Relaxed structures from a DFT study of the etch step (*O)2Si(CH3)2 + HF(g) → (*O)2SiF(CH3) + CH4(g) (HF replacing CH3) on amorphous SiO2 with 4.1 Si-CH3 per nm²

They can include metastable forms, forms that only their symmetry keeps from distorting, and reference structures, such as a clean host or a free molecule. Many lattices were held, and may come from another functional. Learned potentials proposed many of the starting structures, and made any amorphous part.

A slab (6 C, 1 F, 25 H, 54 O and 29 Si atoms), relaxed in r2SCAN+rVV10 with the first 34 atoms held:
115
Lattice="12.0481 0 0 -0.1842 12.0409 0 0 0 27.5" pbc="T T F"
H 6.495 8.504 6
H 1.397 2.37 6.221
H 5.891 4.253 6.189
H 11.44 11.547 6.235
O 0.269 11.591 6.618
O 0.771 2.226 6.933
O 8.161 3.645 7.092
H 10.633 4.226 7.212
Si 6.606 3.958 7.436
Si 6.571 8.685 7.449
Si 0.771 0.764 7.654
O 7.192 10.182 7.743
H 2.94 4.14 7.884
Si 9.444 3.98 8.027
O 5.941 2.668 8.148
O 7.549 7.546 8.092
O 5.076 8.57 8.086
O 2.237 0.405 8.21
O 6.488 5.182 8.481
O 9.145 0.083 8.704
O 11.695 0.874 8.784
O 9.067 5.368 8.81
O 3.884 10.753 8.875
O 9.703 2.679 8.951
Si 7.654 6.183 8.968
Si 7.948 10.878 9
Si 3.326 0.06 9.347
Si 10.2 1.178 9.301
Si 4.285 9.267 9.312
O 8.806 9.659 9.647
O 2.968 8.441 9.835
O 6.863 11.426 10.101
O 5.329 9.28 10.562
O 2.308 11.819 10.685
Si 2.997 4.303 9.334
O 2.987 5.899 9.476
O 4.469 1.165 9.659
Si 5.356 2.519 9.667
O 4.367 3.747 9.987
O 1.779 3.625 10.167
O 7.336 6.451 10.531
Si 2.849 7.029 10.591
O 6.515 2.625 10.812
O 10.334 1.085 10.902
Si 9.224 9.492 11.204
O 1.418 6.816 11.331
O 10.703 10.055 11.441
O 11.709 3.273 11.583
O 4.146 7.026 11.581
Si 1.281 3.337 11.685
O 9.048 7.979 11.717
Si 7.102 11.456 11.712
O 9.018 3.143 11.819
Si 10.441 2.332 11.934
Si 4.979 8.398 11.915
Si 7.572 2.408 12.025
Si 7.707 7.095 11.964
Si 2.03 0.319 12.133
O 7.923 0.84 12.067
O 8.2 10.356 12.094
O 1.976 1.954 12.216
O 0.343 11.856 12.365
O 6.423 7.959 12.512
O 1.662 4.595 12.678
O 5.877 11.222 12.738
Si 1.175 6.155 12.799
O 3.966 9.247 12.846
Si 11.453 10.615 12.757
O 8.075 6.011 13.086
O 0.319 9.356 13.205
O 2.802 11.667 13.247
O 10.738 1.778 13.41
O 11.723 6.193 13.441
O 7.052 2.735 13.533
O 1.954 7.204 13.79
Si 3.389 10.309 13.932
O 10.408 11.203 13.866
H 10.4 4.327 14.172
H 8.909 3.477 14.281
Si 1.168 8.553 14.325
Si 5.999 11.193 14.403
Si 10.317 0.662 14.512
Si 8.57 5.855 14.637
H 7.117 9.085 14.675
H 8.325 10.362 14.696
O 8.756 0.985 14.847
C 9.479 4.259 14.754
O 6.203 0.678 14.916
Si 7.341 1.816 14.891
O 2.27 9.586 14.861
O 4.572 10.655 14.945
Si 11.359 6.629 15.006
O 9.755 6.975 15.018
C 7.324 10.098 15.029
O 0.08 8.024 15.395
H 6.313 5.493 15.523
H 6.789 7.188 15.65
H 0.35 0.711 15.8
H 9.733 3.963 15.771
C 7.144 6.16 15.764
H -0.063 4.364 15.858
C 11.334 0.822 16.031
H 7.312 10.084 16.122
C 11.961 5.387 16.234
H 9.428 8.121 16.252
C 7.111 2.761 16.449
H 11.188 1.794 16.51
H 6.092 3.158 16.476
H 0.93 5.671 16.516
H 7.801 3.578 16.634
H 11.068 0.044 16.752
H 7.411 6.023 16.815
F 9.285 8.618 17.039
H 11.357 5.408 17.146
H 7.199 2.044 17.271

A slab (6 C, 1 F, 25 H, 54 O and 29 Si atoms), relaxed in r2SCAN+rVV10 with the first 34 atoms held:
115
Lattice="12.0481 0 0 -0.1842 12.0409 0 0 0 27.5" pbc="T T F"
H 6.495 8.504 6
H 1.397 2.37 6.221
H 5.891 4.253 6.189
H 11.44 11.547 6.235
O 0.269 11.591 6.618
O 0.771 2.226 6.933
O 8.161 3.645 7.092
H 10.633 4.226 7.212
Si 6.606 3.958 7.436
Si 6.571 8.685 7.449
Si 0.771 0.764 7.654
O 7.192 10.182 7.743
H 2.94 4.14 7.884
Si 9.444 3.98 8.027
O 5.941 2.668 8.148
O 7.549 7.546 8.092
O 5.076 8.57 8.086
O 2.237 0.405 8.21
O 6.488 5.182 8.481
O 9.145 0.083 8.704
O 11.695 0.874 8.784
O 9.067 5.368 8.81
O 3.884 10.753 8.875
O 9.703 2.679 8.951
Si 7.654 6.183 8.968
Si 7.948 10.878 9
Si 3.326 0.06 9.347
Si 10.2 1.178 9.301
Si 4.285 9.267 9.312
O 8.806 9.659 9.647
O 2.968 8.441 9.835
O 6.863 11.426 10.101
O 5.329 9.28 10.562
O 2.308 11.819 10.685
Si 3.015 4.296 9.328
O 3.015 5.893 9.46
O 4.472 1.163 9.66
Si 5.366 2.514 9.671
O 4.382 3.746 9.991
O 1.8 3.599 10.149
O 7.297 6.465 10.513
Si 2.853 7.021 10.572
O 6.522 2.62 10.818
O 10.329 1.094 10.905
Si 9.196 9.48 11.213
O 1.407 6.793 11.275
O 11.718 3.277 11.536
O 10.679 10.019 11.471
O 4.135 7.028 11.581
Si 1.287 3.316 11.662
O 9.012 7.966 11.729
Si 7.093 11.475 11.715
O 9.024 3.168 11.793
Si 10.443 2.362 11.921
Si 7.669 7.084 11.947
Si 4.966 8.4 11.917
Si 7.588 2.43 12.033
Si 1.997 0.294 12.13
O 7.923 0.853 12.088
O 8.171 10.352 12.097
O 1.955 1.929 12.216
O 0.309 11.83 12.338
O 6.403 7.952 12.525
O 1.682 4.577 12.642
Si 1.153 6.123 12.734
O 5.853 11.257 12.732
Si 11.414 10.611 12.78
O 3.97 9.243 12.869
O 7.998 5.932 13.017
O 11.683 6.137 13.319
O 0.245 9.359 13.305
O 2.727 11.616 13.263
O 10.741 1.844 13.412
O 7.093 2.787 13.54
O 1.917 7.171 13.733
O 10.366 11.249 13.857
Si 3.346 10.278 13.955
Si 1.12 8.476 14.344
Si 5.958 11.247 14.396
Si 10.334 0.717 14.505
Si 8.445 5.795 14.564
F 9.052 4.324 14.72
H 7.077 9.121 14.668
H 8.274 10.409 14.735
O 6.229 0.731 14.904
O 8.79 1.047 14.888
Si 7.376 1.876 14.896
Si 11.29 6.469 14.897
O 9.692 6.776 14.923
O 2.253 9.495 14.879
O 4.525 10.716 14.945
C 7.266 10.131 15.038
H 6.184 5.444 15.405
O 0.048 7.827 15.379
H 11.359 4.127 15.598
H 6.694 7.124 15.581
H 0.406 0.589 15.706
C 7.023 6.087 15.681
C 11.423 0.832 15.98
H 0.817 4.969 16.004
C 11.775 5.063 15.977
H 7.213 10.114 16.132
H 11.417 1.832 16.417
C 7.156 2.795 16.47
H 6.174 3.273 16.497
H 7.919 3.542 16.671
H 7.271 5.912 16.73
H 11.109 0.123 16.752
H 11.428 5.209 17.004
H 7.18 2.056 17.277
H 9.927 3.088 17.776
C 10.092 3.055 18.852
H 11.163 3.042 19.055
H 9.633 2.155 19.259
H 9.643 3.934 19.316

A slab (6 C, 1 F, 25 H, 54 O and 29 Si atoms), relaxed in r2SCAN+rVV10 with the first 34 atoms held:
115
Lattice="12.0481 0 0 -0.1842 12.0409 0 0 0 27.5" pbc="T T F"
H 6.495 8.504 6
H 1.397 2.37 6.221
H 5.891 4.253 6.189
H 11.44 11.547 6.235
O 0.269 11.591 6.618
O 0.771 2.226 6.933
O 8.161 3.645 7.092
H 10.633 4.226 7.212
Si 6.606 3.958 7.436
Si 6.571 8.685 7.449
Si 0.771 0.764 7.654
O 7.192 10.182 7.743
H 2.94 4.14 7.884
Si 9.444 3.98 8.027
O 5.941 2.668 8.148
O 7.549 7.546 8.092
O 5.076 8.57 8.086
O 2.237 0.405 8.21
O 6.488 5.182 8.481
O 9.145 0.083 8.704
O 11.695 0.874 8.784
O 9.067 5.368 8.81
O 3.884 10.753 8.875
O 9.703 2.679 8.951
Si 7.654 6.183 8.968
Si 7.948 10.878 9
Si 3.326 0.06 9.347
Si 10.2 1.178 9.301
Si 4.285 9.267 9.312
O 8.806 9.659 9.647
O 2.968 8.441 9.835
O 6.863 11.426 10.101
O 5.329 9.28 10.562
O 2.308 11.819 10.685
Si 2.998 4.303 9.334
O 2.983 5.898 9.478
O 4.469 1.165 9.659
Si 5.357 2.519 9.667
O 4.368 3.748 9.987
O 1.781 3.623 10.169
O 7.334 6.451 10.53
Si 2.848 7.03 10.592
O 6.514 2.624 10.815
O 10.334 1.084 10.902
Si 9.225 9.491 11.204
O 1.417 6.818 11.335
O 10.705 10.051 11.44
O 11.708 3.274 11.579
O 4.146 7.026 11.581
Si 1.28 3.337 11.686
O 9.048 7.978 11.715
Si 7.103 11.456 11.712
O 9.018 3.143 11.819
Si 10.441 2.333 11.932
Si 4.979 8.397 11.915
Si 7.572 2.406 12.027
Si 7.707 7.095 11.962
Si 2.03 0.318 12.134
O 7.924 0.839 12.067
O 8.202 10.356 12.094
O 1.974 1.954 12.218
O 0.343 11.854 12.363
O 6.423 7.958 12.512
O 1.657 4.595 12.68
O 5.879 11.22 12.739
Si 1.172 6.156 12.802
O 3.966 9.246 12.847
Si 11.455 10.612 12.755
O 8.077 6.008 13.081
O 0.322 9.355 13.205
O 2.801 11.666 13.249
O 10.742 1.777 13.407
O 11.719 6.197 13.443
O 7.055 2.731 13.537
O 1.952 7.201 13.795
Si 3.39 10.308 13.933
O 10.41 11.2 13.865
H 10.403 4.329 14.164
H 8.918 3.468 14.278
Si 1.168 8.552 14.328
Si 6.003 11.189 14.404
Si 10.325 0.661 14.51
Si 8.567 5.847 14.633
C 9.483 4.255 14.748
H 7.13 9.08 14.659
H 8.329 10.365 14.705
O 8.765 0.983 14.849
O 6.213 0.673 14.921
Si 7.349 1.812 14.895
O 2.271 9.585 14.863
O 4.574 10.654 14.945
Si 11.355 6.631 15.009
O 9.748 6.969 15.024
C 7.327 10.09 15.027
O 0.075 8.027 15.396
H 6.312 5.459 15.505
H 6.76 7.162 15.621
C 7.13 6.141 15.749
H 0.367 0.694 15.783
H 9.742 3.962 15.765
H -0.052 4.367 15.85
C 11.355 0.824 16.02
H 7.305 10.062 16.12
C 11.958 5.386 16.235
H 9.363 8.028 16.318
H 11.228 1.804 16.488
C 7.124 2.754 16.455
H 6.109 3.16 16.486
H 0.922 5.677 16.529
H 7.823 3.563 16.645
H 11.083 0.06 16.753
H 7.39 6.019 16.803
H 11.346 5.392 17.141
F 9.167 8.458 17.134
H 7.207 2.033 17.275

A slab (6 C, 1 F, 25 H, 54 O and 29 Si atoms), relaxed in r2SCAN+rVV10 with the first 34 atoms held:
115
Lattice="12.0481 0 0 -0.1842 12.0409 0 0 0 27.5" pbc="T T F"
H 6.495 8.504 6
H 1.397 2.37 6.221
H 5.891 4.253 6.189
H 11.44 11.547 6.235
O 0.269 11.591 6.618
O 0.771 2.226 6.933
O 8.161 3.645 7.092
H 10.633 4.226 7.212
Si 6.606 3.958 7.436
Si 6.571 8.685 7.449
Si 0.771 0.764 7.654
O 7.192 10.182 7.743
H 2.94 4.14 7.884
Si 9.444 3.98 8.027
O 5.941 2.668 8.148
O 7.549 7.546 8.092
O 5.076 8.57 8.086
O 2.237 0.405 8.21
O 6.488 5.182 8.481
O 9.145 0.083 8.704
O 11.695 0.874 8.784
O 9.067 5.368 8.81
O 3.884 10.753 8.875
O 9.703 2.679 8.951
Si 7.654 6.183 8.968
Si 7.948 10.878 9
Si 3.326 0.06 9.347
Si 10.2 1.178 9.301
Si 4.285 9.267 9.312
O 8.806 9.659 9.647
O 2.968 8.441 9.835
O 6.863 11.426 10.101
O 5.329 9.28 10.562
O 2.308 11.819 10.685
Si 2.994 4.304 9.334
O 2.986 5.899 9.478
O 4.47 1.164 9.66
Si 5.354 2.521 9.665
O 4.363 3.746 9.987
O 1.775 3.626 10.168
O 7.334 6.461 10.528
Si 2.854 7.03 10.594
O 6.517 2.637 10.805
O 10.33 1.082 10.902
Si 9.238 9.495 11.199
O 1.424 6.818 11.338
O 10.721 10.049 11.428
O 11.708 3.268 11.587
O 4.154 7.027 11.58
Si 1.28 3.335 11.687
O 9.052 7.985 11.718
Si 7.108 11.453 11.713
O 9.018 3.142 11.823
Si 10.439 2.328 11.937
Si 4.984 8.4 11.917
Si 7.567 2.416 12.022
Si 7.711 7.101 11.959
Si 2.031 0.317 12.134
O 7.905 0.847 12.065
O 8.228 10.373 12.088
O 1.977 1.953 12.216
O 0.346 11.853 12.372
O 6.43 7.967 12.517
O 1.661 4.593 12.68
Si 1.176 6.153 12.803
O 3.963 9.244 12.844
Si 11.454 10.61 12.754
O 5.902 11.186 12.756
O 8.088 6.002 13.064
O 0.317 9.351 13.207
O 2.808 11.666 13.246
O 10.735 1.767 13.411
O 11.722 6.192 13.441
O 7.038 2.746 13.526
O 1.953 7.2 13.798
Si 3.387 10.306 13.931
O 10.397 11.19 13.855
H 10.401 4.321 14.172
H 8.917 3.459 14.289
Si 1.165 8.549 14.329
H 7.867 9.554 14.367
Si 6.004 11.181 14.423
Si 10.296 0.646 14.501
Si 8.567 5.845 14.62
O 8.734 0.983 14.821
C 9.478 4.252 14.752
O 6.185 0.68 14.903
Si 7.323 1.818 14.878
O 2.267 9.585 14.861
O 4.57 10.645 14.947
Si 11.356 6.625 15.006
O 9.749 6.964 15.017
C 7.328 10.117 15.129
O 0.074 8.021 15.398
H 6.309 5.461 15.481
H 6.736 7.172 15.498
C 7.114 6.166 15.703
H 8.062 10.687 15.7
H 0.302 0.666 15.836
H 9.733 3.971 15.774
H 6.863 9.414 15.824
H -0.057 4.36 15.852
C 11.284 0.8 16.04
C 11.957 5.38 16.233
H 9.375 8.029 16.307
C 7.099 2.761 16.439
H 11.145 1.779 16.506
H 6.084 3.167 16.465
H 0.922 5.67 16.525
H 7.797 3.571 16.627
H 10.988 0.035 16.763
H 7.352 6.109 16.768
H 11.346 5.392 17.141
F 9.187 8.466 17.12
H 7.179 2.042 17.261

A slab (6 C, 1 F, 25 H, 54 O and 29 Si atoms), relaxed in r2SCAN+rVV10 with the first 34 atoms held:
115
Lattice="12.0481 0 0 -0.1842 12.0409 0 0 0 27.5" pbc="T T F"
H 6.495 8.504 6
H 1.397 2.37 6.221
H 5.891 4.253 6.189
H 11.44 11.547 6.235
O 0.269 11.591 6.618
O 0.771 2.226 6.933
O 8.161 3.645 7.092
H 10.633 4.226 7.212
Si 6.606 3.958 7.436
Si 6.571 8.685 7.449
Si 0.771 0.764 7.654
O 7.192 10.182 7.743
H 2.94 4.14 7.884
Si 9.444 3.98 8.027
O 5.941 2.668 8.148
O 7.549 7.546 8.092
O 5.076 8.57 8.086
O 2.237 0.405 8.21
O 6.488 5.182 8.481
O 9.145 0.083 8.704
O 11.695 0.874 8.784
O 9.067 5.368 8.81
O 3.884 10.753 8.875
O 9.703 2.679 8.951
Si 7.654 6.183 8.968
Si 7.948 10.878 9
Si 3.326 0.06 9.347
Si 10.2 1.178 9.301
Si 4.285 9.267 9.312
O 8.806 9.659 9.647
O 2.968 8.441 9.835
O 6.863 11.426 10.101
O 5.329 9.28 10.562
O 2.308 11.819 10.685
Si 2.997 4.304 9.334
O 2.985 5.899 9.476
O 4.469 1.165 9.659
Si 5.355 2.519 9.665
O 4.368 3.748 9.987
O 1.782 3.623 10.17
O 7.329 6.454 10.527
Si 2.849 7.029 10.593
O 6.515 2.621 10.811
O 10.334 1.086 10.902
Si 9.225 9.487 11.204
O 1.421 6.816 11.338
O 10.703 10.051 11.443
O 11.711 3.275 11.581
O 4.149 7.025 11.58
Si 1.283 3.339 11.688
O 9.047 7.974 11.712
Si 7.106 11.453 11.711
O 9.017 3.142 11.819
Si 10.443 2.335 11.932
Si 4.982 8.395 11.914
Si 7.574 2.404 12.019
Si 7.707 7.09 11.961
Si 2.03 0.318 12.134
O 7.926 0.837 12.069
O 8.202 10.352 12.095
O 1.976 1.953 12.219
O 0.343 11.854 12.366
O 6.425 7.96 12.513
O 1.663 4.595 12.681
O 5.883 11.22 12.742
Si 1.175 6.157 12.808
O 3.969 9.246 12.845
Si 11.456 10.611 12.758
O 8.068 5.993 13.069
O 0.325 9.357 13.207
O 2.804 11.665 13.248
O 10.738 1.78 13.407
O 11.727 6.201 13.446
O 7.045 2.721 13.529
O 1.962 7.205 13.795
Si 3.387 10.304 13.932
O 10.41 11.204 13.867
H 10.388 4.322 14.16
H 8.907 3.458 14.285
Si 1.167 8.547 14.331
Si 6.002 11.178 14.403
Si 10.332 0.665 14.512
Si 8.577 5.855 14.623
H 7.156 9.076 14.663
H 8.334 10.376 14.728
C 9.471 4.249 14.75
O 6.219 0.66 14.934
O 8.769 0.988 14.863
Si 7.349 1.803 14.877
O 2.27 9.584 14.865
O 4.575 10.647 14.945
Si 11.332 6.639 15.012
O 9.741 6.965 14.996
C 7.331 10.087 15.036
O 0.077 8.028 15.4
H 6.3 5.455 15.465
H 6.738 7.158 15.562
C 7.113 6.142 15.714
H 0.374 0.733 15.772
H 9.746 3.965 15.766
H 0.004 4.385 15.8
C 11.361 0.828 16.022
H 7.283 10.062 16.129
C 11.939 5.382 16.229
C 7.097 2.764 16.432
H 11.207 1.792 16.515
H 6.049 3.068 16.498
H 7.702 3.662 16.538
H 0.871 5.709 16.59
H 11.121 0.04 16.741
H 7.353 6.036 16.775
H 11.281 5.296 17.098
H 7.264 2.072 17.269
H 8.889 2.987 17.862
F 9.735 3.245 18.142

A slab (6 C, 1 F, 25 H, 54 O and 29 Si atoms), relaxed in r2SCAN+rVV10 with the first 34 atoms held:
115
Lattice="12.0481 0 0 -0.1842 12.0409 0 0 0 27.5" pbc="T T F"
H 6.495 8.504 6
H 1.397 2.37 6.221
H 5.891 4.253 6.189
H 11.44 11.547 6.235
O 0.269 11.591 6.618
O 0.771 2.226 6.933
O 8.161 3.645 7.092
H 10.633 4.226 7.212
Si 6.606 3.958 7.436
Si 6.571 8.685 7.449
Si 0.771 0.764 7.654
O 7.192 10.182 7.743
H 2.94 4.14 7.884
Si 9.444 3.98 8.027
O 5.941 2.668 8.148
O 7.549 7.546 8.092
O 5.076 8.57 8.086
O 2.237 0.405 8.21
O 6.488 5.182 8.481
O 9.145 0.083 8.704
O 11.695 0.874 8.784
O 9.067 5.368 8.81
O 3.884 10.753 8.875
O 9.703 2.679 8.951
Si 7.654 6.183 8.968
Si 7.948 10.878 9
Si 3.326 0.06 9.347
Si 10.2 1.178 9.301
Si 4.285 9.267 9.312
O 8.806 9.659 9.647
O 2.968 8.441 9.835
O 6.863 11.426 10.101
O 5.329 9.28 10.562
O 2.308 11.819 10.685
Si 2.996 4.303 9.334
O 2.986 5.898 9.475
O 4.469 1.165 9.659
Si 5.356 2.519 9.666
O 4.366 3.747 9.987
O 1.778 3.624 10.168
O 7.337 6.452 10.531
Si 2.85 7.029 10.591
O 6.517 2.627 10.81
O 10.334 1.084 10.902
Si 9.225 9.493 11.204
O 1.419 6.815 11.331
O 10.704 10.055 11.44
O 11.71 3.27 11.586
O 4.148 7.025 11.58
Si 1.282 3.334 11.686
O 9.05 7.98 11.716
Si 7.101 11.456 11.712
O 9.02 3.142 11.821
Si 10.442 2.329 11.937
Si 4.981 8.396 11.915
Si 7.572 2.409 12.024
Si 7.71 7.096 11.963
Si 2.03 0.316 12.135
O 7.92 0.841 12.066
O 8.202 10.357 12.094
O 1.977 1.952 12.217
O 0.344 11.853 12.368
O 6.425 7.958 12.512
O 1.662 4.593 12.678
O 5.877 11.22 12.739
Si 1.175 6.153 12.798
O 3.967 9.244 12.847
Si 11.453 10.612 12.758
O 8.081 6.008 13.08
O 0.314 9.352 13.21
O 2.804 11.663 13.246
O 10.738 1.772 13.413
O 11.721 6.192 13.438
O 7.049 2.738 13.531
O 1.953 7.201 13.789
Si 3.388 10.305 13.933
O 10.405 11.199 13.866
H 10.403 4.32 14.165
H 8.915 3.465 14.279
Si 1.167 8.548 14.328
Si 5.996 11.196 14.404
Si 10.31 0.657 14.513
Si 8.572 5.844 14.632
C 9.483 4.249 14.749
H 7.108 9.089 14.712
H 8.321 10.361 14.688
O 8.747 0.982 14.84
O 6.193 0.684 14.912
Si 7.336 1.817 14.888
O 2.269 9.582 14.861
O 4.571 10.653 14.946
Si 11.36 6.62 15.006
O 9.754 6.963 15.024
C 7.323 10.109 15.04
O 0.08 8.015 15.398
H 6.303 5.482 15.474
C 7.135 6.136 15.746
H 6.791 7.17 15.653
H 0.333 0.726 15.817
H 9.74 3.956 15.766
H -0.037 4.351 15.822
C 11.314 0.809 16.041
H 7.324 10.119 16.133
C -0.083 5.365 16.22
H 9.4 8.092 16.267
C 7.114 2.758 16.45
H 11.144 1.766 16.541
H 6.096 3.157 16.484
H 0.927 5.659 16.521
H 7.808 3.571 16.635
H 11.059 0.009 16.742
H 7.383 5.97 16.797
H 11.351 5.354 17.125
F 9.226 8.577 17.055
H 7.204 2.037 17.268

A slab (5 C, 1 F, 21 H, 54 O and 29 Si atoms), relaxed in r2SCAN+rVV10 with the first 34 atoms held:
110
Lattice="12.0481 0 0 -0.1842 12.0409 0 0 0 27.5" pbc="T T F"
H 6.495 8.504 6
H 1.397 2.37 6.221
H 5.891 4.253 6.189
H 11.44 11.547 6.235
O 0.269 11.591 6.618
O 0.771 2.226 6.933
O 8.161 3.645 7.092
H 10.633 4.226 7.212
Si 6.606 3.958 7.436
Si 6.571 8.685 7.449
Si 0.771 0.764 7.654
O 7.192 10.182 7.743
H 2.94 4.14 7.884
Si 9.444 3.98 8.027
O 5.941 2.668 8.148
O 7.549 7.546 8.092
O 5.076 8.57 8.086
O 2.237 0.405 8.21
O 6.488 5.182 8.481
O 9.145 0.083 8.704
O 11.695 0.874 8.784
O 9.067 5.368 8.81
O 3.884 10.753 8.875
O 9.703 2.679 8.951
Si 7.654 6.183 8.968
Si 7.948 10.878 9
Si 3.326 0.06 9.347
Si 10.2 1.178 9.301
Si 4.285 9.267 9.312
O 8.806 9.659 9.647
O 2.968 8.441 9.835
O 6.863 11.426 10.101
O 5.329 9.28 10.562
O 2.308 11.819 10.685
Si 3.013 4.295 9.328
O 3.014 5.891 9.46
O 4.472 1.163 9.66
Si 5.365 2.515 9.67
O 4.38 3.746 9.991
O 1.799 3.596 10.148
O 7.299 6.466 10.514
Si 2.853 7.02 10.572
O 6.523 2.626 10.816
O 10.329 1.094 10.906
Si 9.196 9.483 11.214
O 1.406 6.795 11.273
O 11.718 3.274 11.541
O 10.678 10.021 11.472
O 4.135 7.028 11.581
Si 1.287 3.314 11.662
O 9.012 7.969 11.731
Si 7.091 11.477 11.715
O 9.025 3.168 11.798
Si 10.443 2.359 11.925
Si 7.67 7.086 11.948
Si 4.966 8.399 11.917
Si 7.586 2.433 12.032
Si 1.999 0.293 12.13
O 7.92 0.857 12.081
O 8.172 10.356 12.098
O 1.956 1.928 12.218
O 0.311 11.827 12.337
O 6.404 7.952 12.525
O 1.684 4.576 12.64
Si 1.153 6.122 12.731
O 5.852 11.26 12.732
Si 11.418 10.607 12.782
O 3.97 9.241 12.869
O 8.002 5.935 13.016
O 11.682 6.138 13.312
O 0.248 9.353 13.302
O 2.727 11.614 13.263
O 10.743 1.837 13.414
O 7.085 2.789 13.537
O 1.918 7.167 13.732
O 10.379 11.244 13.867
Si 3.345 10.275 13.956
Si 1.12 8.471 14.344
Si 5.952 11.255 14.397
Si 10.324 0.711 14.506
Si 8.449 5.785 14.562
F 9.057 4.312 14.704
H 7.065 9.13 14.683
H 8.269 10.411 14.728
O 6.21 0.741 14.904
O 8.77 1.024 14.854
Si 7.37 1.873 14.889
Si 11.294 6.46 14.894
O 9.696 6.763 14.93
O 2.252 9.491 14.879
O 4.522 10.714 14.946
C 7.263 10.143 15.042
H 6.184 5.44 15.389
O 0.048 7.82 15.377
H 11.398 4.108 15.552
H 6.708 7.111 15.601
C 7.028 6.068 15.68
H 0.375 0.754 15.77
C 11.361 0.853 16.015
H 0.834 4.97 15.994
C 11.791 5.043 15.957
H 7.219 10.136 16.135
H 11.215 1.816 16.511
C 7.207 2.779 16.479
H 6.278 3.351 16.521
H 11.11 0.063 16.729
H 8.042 3.442 16.7
H 7.271 5.87 16.726
H 11.429 5.161 16.982
H 7.156 2.017 17.263
